Relaxed structures from a DFT study of the CsCl-type NiAl(110) / 12.1 F atoms per nm² / CsCl-type NiAl(110) junction

They can include metastable forms and reference structures, such as a clean host or a free molecule. Learned potentials proposed many of the starting structures, and made any amorphous part.

The stack (Al55F7Ni55), relaxed in r2SCAN under constraints:
117
Lattice="7.0148 0 0 2.3382 8.267 0 0 0 36" pbc="T T F"
Ni 3.507 0 6.5
Al 5.846 0.827 6.5
Ni 1.169 1.653 6.5
Al 3.507 2.48 6.5
Ni 5.846 3.307 6.5
Al 1.169 4.133 6.5
Ni 3.507 4.96 6.5
Al 5.846 5.787 6.5
Ni 8.184 6.614 6.5
Al 3.507 7.44 6.5
Ni 0 0 8.525
Al 2.338 0.827 8.525
Ni 4.676 1.653 8.525
Al 7.015 2.48 8.525
Ni 2.338 3.307 8.525
Al 4.676 4.133 8.525
Ni 7.015 4.96 8.525
Al 2.338 5.787 8.525
Ni 4.676 6.614 8.525
Al 7.015 7.44 8.525
Al 5.844 0.817 10.539
Ni 1.154 1.643 10.546
Al 3.487 2.485 10.542
Ni 5.838 3.306 10.535
Ni 3.505 4.961 10.539
Ni 8.189 6.604 10.544
Al 3.512 7.431 10.537
Ni 5.848 8.261 10.536
Al 8.177 4.131 10.56
Al 5.852 5.778 10.561
Al 2.341 0.801 12.548
Ni 4.644 1.637 12.517
Al 4.648 4.136 12.544
Ni 2.357 8.237 12.547
Al 6.99 2.485 12.563
Ni 2.311 3.326 12.607
Ni 7.032 4.945 12.637
Al 2.351 5.778 12.588
Ni 4.663 6.598 12.585
Al 7.014 7.431 12.553
Ni 1.178 1.648 14.412
Al 5.862 0.868 14.533
Ni 5.73 3.32 14.474
Ni 8.205 6.664 14.525
Ni 5.851 8.214 14.546
Al 3.484 2.424 14.571
Ni 3.546 4.945 14.613
Al 5.865 5.768 14.607
Al 3.522 7.479 14.721
Al 8.179 4.144 14.776
F 7.82 3.964 16.557
Ni 2.459 6.3 16.607
Ni 4.833 6.523 16.621
Al 7.167 7.261 16.606
Al 4.426 4.171 16.803
F 4.618 0.72 17.265
F 2.997 3.188 17.41
F 7.085 1.088 17.556
F 5.463 2.995 17.675
Al 1.754 4.378 18.044
Al 3.437 8.017 18.211
F 2.327 1.009 18.608
Al 5.604 1.375 18.588
Ni 3.716 5.729 18.697
Ni 8.359 6.65 18.717
F 7.761 3.149 18.83
Al 6.017 6.351 18.78
Al 2.724 1.184 20.41
Al 4.902 4.536 20.544
Ni 7.147 7.91 20.489
Ni 7.1 0.418 20.643
Al 7.25 2.957 20.573
Ni 2.678 3.758 20.741
Ni 7.207 5.455 20.739
Al 2.51 6.225 20.71
Ni 4.801 7.023 20.749
Ni 4.971 2.083 20.752
Ni 1.443 2.065 22.452
Ni 3.72 0.441 22.61
Ni 6.085 3.763 22.607
Al 1.409 4.557 22.643
Al 6.051 6.257 22.64
Al 3.684 7.908 22.646
Al 6.071 1.254 22.667
Al 3.749 2.925 22.67
Ni 3.741 5.416 22.689
Ni 8.342 7.077 22.66
Al 2.551 1.286 24.626
Al 7.263 2.916 24.622
Ni 7.237 5.401 24.641
Ni 0.204 0.44 24.681
Ni 4.91 2.107 24.677
Ni 2.578 3.777 24.677
Al 4.914 4.581 24.668
Al 2.541 6.243 24.662
Ni 4.879 7.069 24.658
Al 7.212 7.895 24.671
Ni 3.725 0.449 26.678
Al 6.064 1.275 26.678
Ni 1.387 2.102 26.678
Al 3.725 2.929 26.678
Ni 6.064 3.755 26.678
Al 1.387 4.582 26.678
Ni 3.725 5.409 26.678
Al 6.064 6.235 26.678
Ni 8.402 7.062 26.678
Al 3.725 7.889 26.678
Ni 0.218 0.449 28.703
Al 2.556 1.275 28.703
Ni 4.895 2.102 28.703
Al 7.233 2.929 28.703
Ni 2.556 3.755 28.703
Al 4.895 4.582 28.703
Ni 7.233 5.409 28.703
Al 2.556 6.235 28.703
Ni 4.895 7.062 28.703
Al 7.233 7.889 28.703

The stack (Al55F7Ni55), relaxed in r2SCAN under constraints:
117
Lattice="7.0148 0 0 2.3382 8.267 0 0 0 36" pbc="T T F"
Ni 3.507 0 6.5
Al 5.846 0.827 6.5
Ni 1.169 1.653 6.5
Al 3.507 2.48 6.5
Ni 5.846 3.307 6.5
Al 1.169 4.133 6.5
Ni 3.507 4.96 6.5
Al 5.846 5.787 6.5
Ni 8.184 6.614 6.5
Al 3.507 7.44 6.5
Ni 0 0 8.525
Al 2.338 0.827 8.525
Ni 4.676 1.653 8.525
Al 7.015 2.48 8.525
Ni 2.338 3.307 8.525
Al 4.676 4.133 8.525
Ni 7.015 4.96 8.525
Al 2.338 5.787 8.525
Ni 4.676 6.614 8.525
Al 7.015 7.44 8.525
Al 5.831 0.823 10.546
Ni 1.153 1.636 10.544
Ni 5.838 3.313 10.531
Ni 3.516 4.962 10.534
Ni 8.188 6.602 10.541
Al 3.508 7.432 10.532
Ni 5.837 8.265 10.546
Al 3.485 2.486 10.56
Al 1.179 4.121 10.565
Al 5.855 5.781 10.552
Al 6.988 2.485 12.53
Al 4.652 4.139 12.547
Al 7.018 7.433 12.54
Ni 2.352 8.239 12.539
Al 2.332 0.81 12.569
Ni 4.619 1.653 12.566
Ni 7.049 4.945 12.602
Al 2.359 5.778 12.563
Ni 4.673 6.609 12.567
Ni 2.328 3.32 12.689
Ni 1.121 1.679 14.397
Ni 5.775 3.315 14.446
Al 5.853 0.86 14.528
Ni 8.222 6.649 14.496
Ni 5.858 8.176 14.518
Ni 3.549 5.008 14.561
Al 5.878 5.738 14.585
Al 3.467 2.403 14.732
Al 3.521 7.501 14.729
Al 8.167 4.165 14.825
F 3.311 2.715 16.558
Ni 2.46 6.226 16.581
Ni 4.841 6.479 16.588
Al 7.177 7.229 16.561
F 8.024 3.989 16.656
Al 4.446 4.116 16.805
F 4.702 0.68 17.203
F 7.172 1.046 17.438
F 5.522 2.956 17.674
Al 3.491 7.95 18.135
Al 1.565 4.537 18.305
F 2.386 0.961 18.531
Al 5.714 1.303 18.519
Ni 3.71 5.563 18.625
Al 6.023 6.313 18.728
Ni 8.373 6.801 18.725
F 7.803 3.001 18.781
Al 2.739 1.111 20.336
Ni 7.103 0.321 20.544
Al 7.268 2.863 20.522
Al 4.942 4.458 20.464
Ni 7.125 7.852 20.478
Ni 2.713 3.693 20.626
Ni 7.266 5.358 20.617
Al 2.542 6.141 20.65
Ni 4.988 2.007 20.689
Ni 4.79 6.952 20.667
Ni 1.466 1.988 22.377
Ni 6.106 3.691 22.535
Al 6.078 6.186 22.54
Ni 3.723 0.376 22.559
Al 6.091 1.175 22.594
Al 3.765 2.856 22.595
Al 1.437 4.478 22.564
Ni 3.772 5.338 22.613
Ni 8.359 6.997 22.579
Al 3.696 7.835 22.577
Al 7.284 2.844 24.547
Ni 0.221 0.366 24.611
Al 2.566 1.217 24.559
Ni 4.93 2.035 24.605
Ni 2.602 3.71 24.605
Al 4.938 4.509 24.593
Ni 7.257 5.33 24.559
Al 2.564 6.171 24.585
Ni 4.904 6.996 24.579
Al 7.233 7.822 24.596
Ni 3.748 0.379 26.604
Al 6.086 1.206 26.604
Ni 1.41 2.033 26.604
Al 3.748 2.859 26.604
Ni 6.086 3.686 26.604
Al 1.41 4.513 26.604
Ni 3.748 5.34 26.604
Al 6.086 6.166 26.604
Ni 8.425 6.993 26.604
Al 3.748 7.82 26.604
Ni 0.241 0.379 28.629
Al 2.579 1.206 28.629
Ni 4.917 2.033 28.629
Al 7.256 2.859 28.629
Ni 2.579 3.686 28.629
Al 4.917 4.513 28.629
Ni 7.256 5.34 28.629
Al 2.579 6.166 28.629
Ni 4.917 6.993 28.629
Al 7.256 7.82 28.629

The stack (Al55F7Ni55), relaxed in r2SCAN under constraints:
117
Lattice="7.0148 0 0 2.3382 8.267 0 0 0 36" pbc="T T F"
Ni 3.507 0 6.5
Al 5.846 0.827 6.5
Ni 1.169 1.653 6.5
Al 3.507 2.48 6.5
Ni 5.846 3.307 6.5
Al 1.169 4.133 6.5
Ni 3.507 4.96 6.5
Al 5.846 5.787 6.5
Ni 8.184 6.614 6.5
Al 3.507 7.44 6.5
Ni 0 0 8.525
Al 2.338 0.827 8.525
Ni 4.676 1.653 8.525
Al 7.015 2.48 8.525
Ni 2.338 3.307 8.525
Al 4.676 4.133 8.525
Ni 7.015 4.96 8.525
Al 2.338 5.787 8.525
Ni 4.676 6.614 8.525
Al 7.015 7.44 8.525
Al 5.831 0.825 10.546
Ni 1.156 1.637 10.543
Ni 5.841 3.313 10.531
Ni 3.513 4.966 10.536
Al 5.856 5.783 10.549
Ni 8.188 6.602 10.547
Al 3.506 7.435 10.532
Ni 5.837 8.265 10.547
Al 3.487 2.488 10.559
Al 1.182 4.123 10.564
Al 6.999 2.485 12.528
Al 4.657 4.143 12.539
Al 7.016 7.44 12.544
Ni 2.349 8.244 12.538
Al 2.335 0.815 12.568
Ni 4.623 1.658 12.569
Ni 7.051 4.95 12.594
Al 2.355 5.787 12.579
Ni 4.674 6.614 12.557
Ni 2.34 3.325 12.688
Ni 1.132 1.678 14.4
Ni 5.793 3.315 14.425
Al 5.849 0.858 14.537
Ni 8.195 6.672 14.519
Ni 5.85 8.191 14.528
Ni 3.571 5.001 14.55
Al 5.888 5.745 14.572
Al 3.478 2.414 14.748
Al 3.509 7.5 14.705
Al 8.186 4.178 14.802
Ni 4.813 6.484 16.528
F 3.386 2.737 16.575
F 8.036 3.968 16.616
Ni 2.456 6.229 16.565
Al 7.119 7.19 16.668
Al 4.504 4.153 16.811
F 4.842 0.684 17.216
F 0.337 1.018 17.385
F 5.673 2.982 17.532
Al 3.705 7.938 18.143
Al 1.416 4.621 18.271
Al 5.924 1.415 18.419
F 2.538 1.001 18.521
Ni 3.715 5.566 18.572
Ni 6.108 6.117 18.581
F 7.857 2.987 18.748
Ni 8.511 6.854 18.718
Al 2.716 1.238 20.334
Al 5.057 4.499 20.312
Al 7.212 7.787 20.423
Ni 0.188 0.341 20.494
Al 7.35 2.876 20.512
Ni 5.066 2 20.603
Ni 2.794 3.727 20.594
Ni 7.362 5.351 20.577
Al 2.65 6.143 20.625
Ni 4.896 6.995 20.568
Ni 1.527 2.007 22.387
Ni 3.808 0.377 22.458
Al 3.848 2.86 22.536
Ni 6.164 3.703 22.483
Al 1.508 4.496 22.531
Al 6.143 6.166 22.517
Ni 8.45 7.012 22.544
Al 3.796 7.832 22.516
Al 6.175 1.2 22.557
Ni 3.86 5.33 22.569
Al 2.648 1.211 24.515
Al 7.35 2.85 24.513
Ni 7.34 5.335 24.534
Al 2.65 6.167 24.546
Ni 4.979 6.992 24.535
Al 7.307 7.826 24.548
Ni 0.305 0.367 24.557
Ni 4.998 2.033 24.56
Ni 2.673 3.699 24.558
Al 5.015 4.506 24.556
Ni 3.824 0.378 26.562
Al 6.162 1.205 26.562
Ni 1.486 2.032 26.562
Al 3.824 2.858 26.562
Ni 6.162 3.685 26.562
Al 1.486 4.512 26.562
Ni 3.824 5.338 26.562
Al 6.162 6.165 26.562
Ni 8.501 6.992 26.562
Al 3.824 7.818 26.562
Ni 0.317 0.378 28.587
Al 2.655 1.205 28.587
Ni 4.993 2.032 28.587
Al 7.332 2.858 28.587
Ni 2.655 3.685 28.587
Al 4.993 4.512 28.587
Ni 7.332 5.338 28.587
Al 2.655 6.165 28.587
Ni 4.993 6.992 28.587
Al 7.332 7.818 28.587

The stack (Al52F7Ni52), relaxed in r2SCAN under constraints:
111
Lattice="7.0148 0 0 2.3382 8.267 0 0 0 36" pbc="T T F"
Ni 3.507 0 6.5
Al 5.846 0.827 6.5
Ni 1.169 1.653 6.5
Al 3.507 2.48 6.5
Ni 5.846 3.307 6.5
Al 1.169 4.133 6.5
Ni 3.507 4.96 6.5
Al 5.846 5.787 6.5
Ni 8.184 6.614 6.5
Al 3.507 7.44 6.5
Ni 0 0 8.525
Al 2.338 0.827 8.525
Ni 4.676 1.653 8.525
Al 7.015 2.48 8.525
Ni 2.338 3.307 8.525
Al 4.676 4.133 8.525
Ni 7.015 4.96 8.525
Al 2.338 5.787 8.525
Ni 4.676 6.614 8.525
Al 7.015 7.44 8.525
Al 5.845 0.815 10.505
Ni 1.17 1.636 10.528
Al 3.5 2.472 10.536
Ni 5.831 3.313 10.541
Ni 5.848 8.254 10.535
Al 8.162 4.131 10.557
Ni 3.483 4.945 10.576
Al 5.824 5.782 10.565
Ni 8.168 6.602 10.552
Al 3.506 7.415 10.556
Ni 4.685 1.614 12.481
Al 6.994 2.453 12.516
Ni 9.334 8.257 12.504
Al 2.347 0.778 12.551
Ni 2.319 3.27 12.551
Al 4.653 4.105 12.59
Ni 6.948 4.967 12.612
Al 2.278 5.787 12.587
Ni 4.653 6.574 12.636
Al 7.01 7.436 12.58
Ni 1.175 1.688 14.414
Ni 5.914 3.234 14.457
Ni 3.432 4.944 14.451
Ni 5.828 8.116 14.523
Ni 5.813 0.806 14.576
Al 3.596 2.363 14.561
Al 8.178 4.144 14.615
Ni 8.007 6.599 14.594
Al 3.341 7.496 14.63
Al 5.72 5.676 14.995
Al 7.02 1.979 16.447
Al 7.276 8.004 16.618
F 5.273 5.454 16.893
F 6.329 0.628 17.448
F 3.765 0.896 17.421
F 1.506 2.055 17.465
F 6.261 3.214 17.508
F 3.697 3.481 17.482
F 7.092 6.922 18.035
Al 5.089 4.373 18.311
Al 3.007 2.131 18.482
Al 6.645 6.701 19.934
Al 2.009 4.881 20.299
Ni 4.358 5.778 20.335
Al 4.187 8.233 20.314
Al 6.43 1.747 20.368
Ni 4.214 3.305 20.353
Ni 6.537 4.261 20.406
Ni 4.112 0.876 20.472
Ni 1.837 2.422 20.515
Ni 8.933 7.433 20.478
Al 5.373 0.005 22.339
Al 5.354 4.941 22.349
Ni 7.711 5.802 22.293
Al 3.072 6.59 22.342
Ni 5.417 7.41 22.317
Ni 0.693 0.84 22.378
Al 3.032 1.657 22.413
Ni 5.342 2.495 22.448
Al 7.679 3.332 22.378
Ni 3.031 4.12 22.425
Ni 4.194 0.797 24.388
Al 6.526 1.638 24.393
Ni 1.841 2.473 24.401
Al 4.18 3.295 24.424
Ni 6.516 4.123 24.394
Al 1.843 4.962 24.373
Ni 4.196 5.775 24.377
Al 6.54 6.594 24.364
Ni 8.881 7.432 24.353
Al 4.202 8.246 24.372
Ni 0.672 0.803 26.404
Al 3.011 1.629 26.404
Ni 5.349 2.456 26.404
Al 7.687 3.283 26.404
Ni 3.011 4.109 26.404
Al 5.349 4.936 26.404
Ni 7.687 5.763 26.404
Al 3.011 6.59 26.404
Ni 5.349 7.416 26.404
Al 7.687 8.243 26.404
Ni 4.18 0.803 28.429
Al 6.518 1.629 28.429
Ni 1.842 2.456 28.429
Al 4.18 3.283 28.429
Ni 6.518 4.109 28.429
Al 1.842 4.936 28.429
Ni 4.18 5.763 28.429
Al 6.518 6.59 28.429
Ni 8.856 7.416 28.429
Al 4.18 8.243 28.429

The stack (Al56F7Ni56), relaxed in r2SCAN under constraints:
119
Lattice="7.0148 0 0 2.3382 8.267 0 0 0 36" pbc="T T F"
Ni 3.507 0 6.5
Al 5.846 0.827 6.5
Ni 1.169 1.653 6.5
Al 3.507 2.48 6.5
Ni 5.846 3.307 6.5
Al 1.169 4.133 6.5
Ni 3.507 4.96 6.5
Al 5.846 5.787 6.5
Ni 8.184 6.614 6.5
Al 3.507 7.44 6.5
Ni 0 0 8.525
Al 2.338 0.827 8.525
Ni 4.676 1.653 8.525
Al 7.015 2.48 8.525
Ni 2.338 3.307 8.525
Al 4.676 4.133 8.525
Ni 7.015 4.96 8.525
Al 2.338 5.787 8.525
Ni 4.676 6.614 8.525
Al 7.015 7.44 8.525
Ni 1.169 1.667 10.523
Al 3.507 2.491 10.546
Ni 5.844 3.317 10.531
Al 1.173 4.144 10.55
Al 3.506 7.445 10.539
Ni 5.856 8.264 10.518
Al 5.854 0.83 10.554
Ni 3.505 4.965 10.568
Al 5.849 5.791 10.553
Ni 8.191 6.622 10.555
Al 2.373 0.814 12.51
Al 6.997 2.515 12.544
Ni 0.038 0.005 12.593
Ni 4.682 1.678 12.56
Ni 2.339 3.332 12.598
Al 4.679 4.143 12.582
Ni 7.028 4.969 12.588
Al 2.334 5.804 12.611
Ni 4.653 6.628 12.566
Al 7.024 7.451 12.56
Ni 1.206 1.634 14.382
Al 5.811 5.801 14.538
Ni 5.833 8.237 14.521
Al 5.853 0.852 14.569
Al 3.513 2.45 14.606
Ni 5.826 3.328 14.61
Ni 3.519 4.949 14.581
Ni 8.128 6.669 14.609
Al 1.205 4.132 14.686
Al 3.475 7.429 14.77
Ni 6.86 4.901 16.459
Al 1.474 1.816 16.617
Ni 4.623 6.152 16.606
F 3.269 2.589 16.693
Ni 2.225 5.844 16.684
Al 6.942 7.171 16.711
Al 4.641 3.869 16.902
F 6.872 1.082 17.097
F 4.55 0.517 17.466
F 2.109 0.56 17.67
F 1.139 2.858 18.016
F 5.394 2.716 18.072
Al 5.852 1.046 18.587
Al 8.258 4.552 18.576
Ni 6.014 5.845 18.645
Al 3.805 7.459 18.591
Ni 3.586 5.223 18.744
Ni 8.465 6.831 18.832
F 3.273 1.867 19.39
Ni 0.134 0.271 20.532
Al 4.919 4.396 20.592
Al 7.126 7.591 20.626
Al 2.48 1.032 20.695
Ni 7.242 5.161 20.722
Ni 4.819 6.88 20.727
Al 7.226 2.742 20.768
Ni 2.496 3.705 20.751
Al 2.541 6.058 20.782
Ni 5.032 1.818 20.867
Ni 3.726 0.272 22.659
Ni 1.431 1.935 22.698
Al 3.727 2.767 22.702
Ni 6.045 3.588 22.724
Ni 3.748 5.244 22.738
Al 6.054 6.05 22.72
Ni 8.369 6.901 22.715
Al 3.701 7.717 22.723
Al 6.103 1.075 22.766
Al 1.382 4.419 22.757
Al 2.564 1.103 24.733
Al 7.24 2.754 24.74
Al 2.551 6.067 24.745
Ni 4.895 6.896 24.749
Al 7.223 7.72 24.743
Ni 0.225 0.268 24.763
Ni 4.895 1.935 24.75
Ni 2.569 3.594 24.761
Al 4.898 4.41 24.753
Ni 7.226 5.235 24.772
Ni 3.72 0.27 26.768
Al 6.058 1.097 26.768
Ni 1.382 1.924 26.768
Al 3.72 2.75 26.768
Ni 6.058 3.577 26.768
Al 1.382 4.404 26.768
Ni 3.72 5.23 26.768
Al 6.058 6.057 26.768
Ni 8.397 6.884 26.768
Al 3.72 7.71 26.768
Ni 0.213 0.27 28.793
Al 2.551 1.097 28.793
Ni 4.889 1.924 28.793
Al 7.228 2.75 28.793
Ni 2.551 3.577 28.793
Al 4.889 4.404 28.793
Ni 7.228 5.23 28.793
Al 2.551 6.057 28.793
Ni 4.889 6.884 28.793
Al 7.228 7.71 28.793

The stack (Al56F7Ni56), relaxed in r2SCAN under constraints:
119
Lattice="7.0148 0 0 2.3382 8.267 0 0 0 36" pbc="T T F"
Ni 3.507 0 6.5
Al 5.846 0.827 6.5
Ni 1.169 1.653 6.5
Al 3.507 2.48 6.5
Ni 5.846 3.307 6.5
Al 1.169 4.133 6.5
Ni 3.507 4.96 6.5
Al 5.846 5.787 6.5
Ni 8.184 6.614 6.5
Al 3.507 7.44 6.5
Ni 0 0 8.525
Al 2.338 0.827 8.525
Ni 4.676 1.653 8.525
Al 7.015 2.48 8.525
Ni 2.338 3.307 8.525
Al 4.676 4.133 8.525
Ni 7.015 4.96 8.525
Al 2.338 5.787 8.525
Ni 4.676 6.614 8.525
Al 7.015 7.44 8.525
Al 3.514 2.486 10.55
Ni 5.858 3.313 10.51
Al 1.187 4.133 10.54
Ni 3.514 4.968 10.535
Al 5.841 5.806 10.538
Ni 8.178 6.626 10.529
Al 3.513 7.454 10.545
Ni 3.513 0.013 10.569
Al 5.851 0.834 10.559
Ni 1.181 1.66 10.553
Al 7 2.502 12.546
Al 4.699 4.125 12.533
Ni 7.03 4.99 12.499
Al 2.331 5.832 12.531
Ni 0.04 0.026 12.591
Al 2.363 0.847 12.624
Ni 4.661 1.653 12.591
Ni 2.363 3.308 12.593
Ni 4.687 6.661 12.579
Al 7.045 7.439 12.603
Ni 3.494 4.999 14.377
Al 8.146 4.17 14.538
Al 5.829 0.805 14.567
Ni 1.094 1.778 14.56
Ni 5.803 3.289 14.553
Al 5.861 5.719 14.55
Al 3.501 2.422 14.748
Ni 8.327 6.582 14.684
Al 3.572 7.572 14.666
Ni 5.921 8.123 14.67
Ni 6.909 0.095 16.606
Ni 2.217 1.117 16.597
Ni 4.667 1.178 16.644
Al 6.871 2.389 16.597
Al 2.712 5.912 16.611
F 2.766 4.145 16.878
Al 5.632 7.374 16.949
F 4.341 6.168 17.335
F 7.192 3.755 17.729
F 6.7 6.207 17.786
Al 3.465 2.8 17.887
F 4.775 3.992 18.252
F 2.047 6.002 18.264
Al 1.197 0.768 18.698
Ni 3.532 0.606 18.898
Ni 5.876 1.081 18.893
Al 7.76 6.868 19.121
F 2.44 3.567 19.151
Al 6.226 3.867 19.252
Al 4.555 1.914 20.884
Al 2.118 3.682 20.915
Al 4.674 6.817 20.893
Al 6.906 0.26 21
Ni 2.215 1.024 21.018
Ni 6.941 5.278 20.971
Ni 6.888 2.667 21.085
Ni 6.896 7.782 21.059
Ni 4.627 4.388 21.194
Ni 2.252 6.124 21.184
Ni 3.408 2.784 22.928
Al 3.397 0.296 23.031
Ni 5.725 1.121 23.006
Al 1.09 1.922 23.016
Al 5.793 3.6 23.039
Ni 8.09 4.42 23.032
Al 3.423 5.247 23.05
Al 8.053 6.899 23.028
Ni 3.428 7.707 23.016
Ni 5.761 6.085 23.058
Al 6.924 0.292 25.03
Ni 2.242 1.124 25.041
Al 4.573 1.958 25.026
Al 2.25 3.594 25.025
Ni 2.252 6.088 25.045
Al 4.592 6.911 25.047
Ni 6.922 2.761 25.05
Ni 4.595 4.429 25.056
Al 6.932 5.252 25.053
Ni 6.93 7.747 25.051
Al 3.417 0.293 27.061
Ni 5.755 1.12 27.061
Al 1.079 1.946 27.061
Ni 3.417 2.773 27.061
Al 5.755 3.6 27.061
Ni 8.094 4.426 27.061
Al 3.417 5.253 27.061
Ni 5.755 6.08 27.061
Al 8.094 6.906 27.061
Ni 3.417 7.733 27.061
Al 6.924 0.293 29.086
Ni 2.248 1.12 29.086
Al 4.586 1.946 29.086
Ni 6.924 2.773 29.086
Al 2.248 3.6 29.086
Ni 4.586 4.426 29.086
Al 6.924 5.253 29.086
Ni 2.248 6.08 29.086
Al 4.586 6.906 29.086
Ni 6.924 7.733 29.086

The stack (Al52F7Ni52), relaxed in r2SCAN under constraints:
111
Lattice="7.0148 0 0 2.3382 8.267 0 0 0 36" pbc="T T F"
Ni 3.507 0 6.5
Al 5.846 0.827 6.5
Ni 1.169 1.653 6.5
Al 3.507 2.48 6.5
Ni 5.846 3.307 6.5
Al 1.169 4.133 6.5
Ni 3.507 4.96 6.5
Al 5.846 5.787 6.5
Ni 8.184 6.614 6.5
Al 3.507 7.44 6.5
Ni 0 0 8.525
Al 2.338 0.827 8.525
Ni 4.676 1.653 8.525
Al 7.015 2.48 8.525
Ni 2.338 3.307 8.525
Al 4.676 4.133 8.525
Ni 7.015 4.96 8.525
Al 2.338 5.787 8.525
Ni 4.676 6.614 8.525
Al 7.015 7.44 8.525
Ni 3.507 0.003 10.538
Al 5.847 0.825 10.512
Ni 1.173 1.647 10.536
Al 3.511 2.483 10.543
Ni 5.85 3.317 10.547
Al 1.172 4.131 10.549
Ni 8.177 6.605 10.549
Al 3.505 7.435 10.547
Ni 3.504 4.959 10.568
Al 5.838 5.791 10.552
Ni 7.003 0.013 12.511
Ni 4.695 1.642 12.504
Al 7.012 2.465 12.545
Al 2.343 0.821 12.573
Ni 2.347 3.289 12.567
Al 4.679 4.128 12.585
Ni 7.008 4.962 12.568
Al 2.328 5.796 12.584
Ni 4.663 6.625 12.582
Al 7.02 7.454 12.557
Ni 1.168 1.736 14.482
Ni 5.936 3.281 14.489
Ni 3.498 4.968 14.485
Ni 8.096 6.633 14.503
Ni 5.856 8.173 14.503
Ni 5.833 0.821 14.61
Al 3.622 2.398 14.612
Al 1.204 4.177 14.635
Al 3.393 7.527 14.639
Al 5.803 5.742 14.673
Al 6.858 2.029 16.53
Al 7.153 7.893 16.628
F 5.983 0.763 17.497
F 4.599 5.419 17.547
F 3.437 0.381 17.577
F 1.31 1.851 17.582
F 6.197 3.321 17.588
F 7.374 6.55 17.617
F 3.651 2.939 17.667
Al 4.819 4.076 18.537
Al 2.777 1.673 18.635
Al 1.565 4.442 20.526
Al 6.17 6.227 20.492
Al 3.754 7.792 20.529
Al 6.013 1.304 20.552
Ni 3.801 2.881 20.554
Ni 3.698 0.421 20.676
Ni 1.452 1.966 20.683
Ni 6.117 3.796 20.662
Ni 3.877 5.336 20.661
Ni 8.475 7.001 20.68
Ni 0.273 0.413 22.597
Al 2.623 1.237 22.62
Al 7.291 2.881 22.591
Al 4.953 4.515 22.607
Ni 7.31 5.344 22.582
Al 2.63 6.173 22.581
Ni 4.965 7.007 22.596
Al 7.294 7.841 22.58
Ni 4.94 2.061 22.66
Ni 2.632 3.689 22.653
Ni 3.785 0.386 24.617
Al 6.124 1.22 24.622
Ni 1.447 2.056 24.628
Ni 6.127 3.699 24.626
Al 1.453 4.535 24.618
Ni 3.796 5.365 24.615
Al 6.135 6.179 24.612
Ni 8.469 7.01 24.597
Al 3.786 7.838 24.615
Al 3.788 2.877 24.652
Ni 0.282 0.396 26.639
Al 2.62 1.223 26.639
Ni 4.958 2.049 26.639
Al 7.297 2.876 26.639
Ni 2.62 3.703 26.639
Al 4.958 4.529 26.639
Ni 7.297 5.356 26.639
Al 2.62 6.183 26.639
Ni 4.958 7.01 26.639
Al 7.297 7.836 26.639
Ni 3.789 0.396 28.664
Al 6.128 1.223 28.664
Ni 1.451 2.049 28.664
Al 3.789 2.876 28.664
Ni 6.128 3.703 28.664
Al 1.451 4.529 28.664
Ni 3.789 5.356 28.664
Al 6.128 6.183 28.664
Ni 8.466 7.01 28.664
Al 3.789 7.836 28.664
